Relaxed structures from a DFT study of interstitial H in a stack of amorphous Al2O3 between Pt(111) electrodes

They can include metastable forms and reference structures, such as a clean host or a free molecule. Learned potentials proposed many of the starting structures, and made any amorphous part.

A periodic cell (Al58O87Pt75), relaxed in HSE06:
220
Lattice="10.0476 0 0 0.3865 10.0402 0 0.6893 0.0438 27.5804" pbc="T T T"
Pt 5.087 0.444 -0.001
Pt 5.879 3.038 0.026
Pt 6.672 5.763 0.014
Pt 2.115 7.204 0.025
Pt 2.807 9.866 0.042
Pt 1.355 4.5 0.103
Pt 4.776 7.817 0.142
Pt 10.24 9.204 0.112
Pt 7.906 1.146 0.167
Pt 0.545 1.805 0.219
Pt 3.148 2.506 0.188
Pt 8.26 5.41 2.172
Pt 8.914 8.08 2.247
Pt 7.563 2.728 2.317
Pt 5.543 4.674 2.267
Pt 0.857 6.113 2.317
Pt 6.214 7.358 2.291
Pt 7.021 10.037 2.285
Pt 4.842 2.035 2.39
Pt 10.202 3.387 2.414
Pt 3.509 6.692 2.377
Pt 1.64 8.757 2.442
Pt 4.348 9.411 2.434
Pt 9.411 0.674 2.471
Pt 2.829 4.012 2.468
Pt 2.091 1.353 2.554
Pt 7.742 6.948 4.423
Pt 7.073 4.245 4.49
Pt 9.706 4.968 4.527
Pt 5.01 6.294 4.533
Pt 6.395 1.572 4.619
Pt 4.36 3.61 4.633
Pt 2.296 5.68 4.582
Pt 10.448 7.677 4.596
Pt 5.907 8.969 4.612
Pt 8.641 9.607 4.593
Pt 9.127 2.238 4.673
Pt 3.131 8.35 4.713
Pt 0.969 0.271 4.818
Pt 3.652 0.954 4.756
Pt 1.694 2.945 4.827
Pt 6.548 5.887 6.641
Pt 9.244 6.575 6.721
Pt 7.845 1.166 6.844
Pt 5.85 3.157 6.812
Pt 8.541 3.793 6.761
Pt 3.825 5.257 6.768
Pt 7.402 8.602 6.773
Pt 1.146 4.587 6.871
Pt 1.889 7.243 6.92
Pt 4.703 7.927 6.869
Pt 10.208 9.288 6.93
Pt 5.104 0.495 6.984
Pt 0.639 1.877 7.125
Pt 3.291 2.482 7.145
Pt 2.872 9.87 7.236
Pt 8.044 5.432 8.9
Pt 5.383 4.775 8.977
Pt 6.2 7.442 9.025
Pt 8.863 8.244 9.001
Pt 2.679 4.238 9.117
Pt 3.504 6.854 9.072
Pt 6.555 0.152 9.232
Pt 9.16 0.902 9.174
Pt 7.23 2.79 9.161
Pt 9.895 3.531 9.178
Pt 0.712 6.243 9.162
Pt 1.472 8.99 9.398
Pt 4.555 2.175 9.49
Pt 4.114 9.554 9.5
Pt 1.801 1.668 9.629
O 6.571 7.281 11.028
Al 3.509 5.513 11.21
Al 9.242 4.666 11.318
O 10.232 6.158 11.262
Al 6.447 8.996 11.293
O 1.237 8.927 11.409
O 4.926 2.228 11.532
O 2.024 1.557 11.691
O 4.761 9.412 11.767
O 7.536 4.685 11.895
O 5.096 5.015 11.952
Al 6.362 3.282 12.066
O 2.999 7.016 12.112
Al 1.259 7.282 12.059
O 2.704 4.28 12.23
O 7.667 2.082 12.434
O 10.012 3.53 12.408
Al 6.513 6.184 12.395
Al 3.905 1.063 12.55
Al 0.996 0.285 12.556
O 7.553 9.175 12.649
Al 1.596 3.187 13.104
Al 3.987 8.216 13.083
Al 4.156 4.096 13.266
O 9.847 9.794 13.306
Al 7.088 0.726 13.405
O 3.03 9.932 13.444
O 5.422 7.196 13.471
Al 8.875 8.174 13.521
Al 8.993 2.601 13.571
O 7.973 6.583 13.551
O 0.634 7.433 13.727
O 5.401 0.845 13.846
O 5.696 3.393 13.792
O 0.716 1.715 13.945
O 3.302 2.358 13.904
O 3.858 5.224 14.529
O 8.735 3.9 14.729
O 1.434 4.108 14.743
O 8.083 1.379 14.796
O 3.415 7.796 14.809
Al 7.939 5.457 14.927
Al 2.228 0.938 15.011
Al 5.056 2.191 15.043
Al 9.384 0.114 15.118
Al 1.703 7.963 15.073
Al 4.901 6.675 15.171
O 8.634 8.705 15.216
O 1.417 9.642 15.419
O 6.346 5.512 15.697
Al 2.815 4.613 15.82
Al 10.129 4.212 15.938
O 3.962 0.857 15.971
O 9.22 5.821 16.098
O 5.86 8.125 16.105
O 6.309 2.764 16.42
O 4.01 3.362 16.432
Al 7.493 8.691 16.522
O 1.811 1.674 16.693
O 1.382 7.303 16.716
O 9.097 0.572 16.848
Al 7.873 1.979 16.811
O 4.019 5.915 16.772
Al 5.484 4.444 16.858
Al 5.013 9.512 16.883
O 9.429 3.008 17.143
O 1.515 4.578 17.095
Al 9.806 6.871 17.328
O 6.378 0.034 17.362
Al 3.364 2.003 17.491
Al 10.375 1.512 17.555
Al 2.941 7.017 17.589
O 3.712 8.59 17.727
O 8.553 8.054 17.803
O 4.332 0.6 18.506
O 5.788 4.842 18.616
O 7.601 1.979 18.689
Al 1.336 4.775 18.815
O 9.904 5.889 18.759
Al 6.144 0.955 19.015
O 2.959 2.777 19.011
O 2.48 6.128 19.044
O 10.356 1.224 19.295
Al 3.892 9.194 19.442
Al 8.127 8.447 19.493
Al 9.072 2.54 19.8
Al 5.754 6.256 19.815
O 7.418 6.851 19.83
Al 6.324 3.748 19.947
O 4.536 7.498 19.941
O 2.184 8.704 19.95
O 10.585 3.778 20.065
O 8.047 4.032 20.108
Al 8.797 5.625 20.101
O 5.432 2.271 20.166
O 7.033 9.718 20.188
O 9.41 9.118 20.429
Al 3.645 2.038 20.455
Al 0.913 9.885 20.472
Al 2.769 7.006 20.573
O 3.608 0.244 20.932
O 5.781 5.042 21.153
O 8.64 1.646 21.285
O 2.272 5.534 21.521
O 9.492 6.217 21.509
Al 7.75 0.11 21.65
Al 1.315 4.013 21.668
O 2.697 2.795 21.765
O 1.144 0.103 22.152
O 3.178 7.664 22.208
Al 3.164 9.409 22.274
O 10.049 3.459 22.771
Al 8.905 7.072 22.846
O 8.644 8.882 22.832
Al 8.525 2.41 22.91
Al 6.175 5.22 22.894
O 7.061 1.169 23.122
Al 2.922 6.059 23.136
O 7.138 6.731 23.201
O 7.439 3.961 23.361
Al 3.104 2.894 23.512
O 4.74 2.668 23.669
O 4.631 5.616 23.744
O 2.191 4.442 23.764
Al 1.098 0.543 23.968
O 9.389 1.214 24.03
O 3.34 9.883 23.967
O 9.879 6.681 24.203
Al 5.992 1.808 24.424
O 1.782 2.12 24.445
Al 10.791 3.585 24.387
Al 9.092 9.635 24.389
O 2.599 6.869 24.712
O 10.795 9.157 24.806
Al 6.917 7.417 24.86
Al 7.801 4.241 25.115
O 5.202 7.887 25.085
Al 0.984 7.421 25.244
Al 4.192 6.388 25.398
O 7.995 8.696 25.41
Al 4.395 9.506 25.357
O 5.401 0.524 25.478
O 9.485 3.904 25.469
O 6.826 2.873 25.6
O 7.154 5.812 25.564
Pt 4.606 5.212 27.544
Pt 10.224 6.617 27.5
Pt 8.235 8.564 27.502
Pt 9.436 3.929 27.569
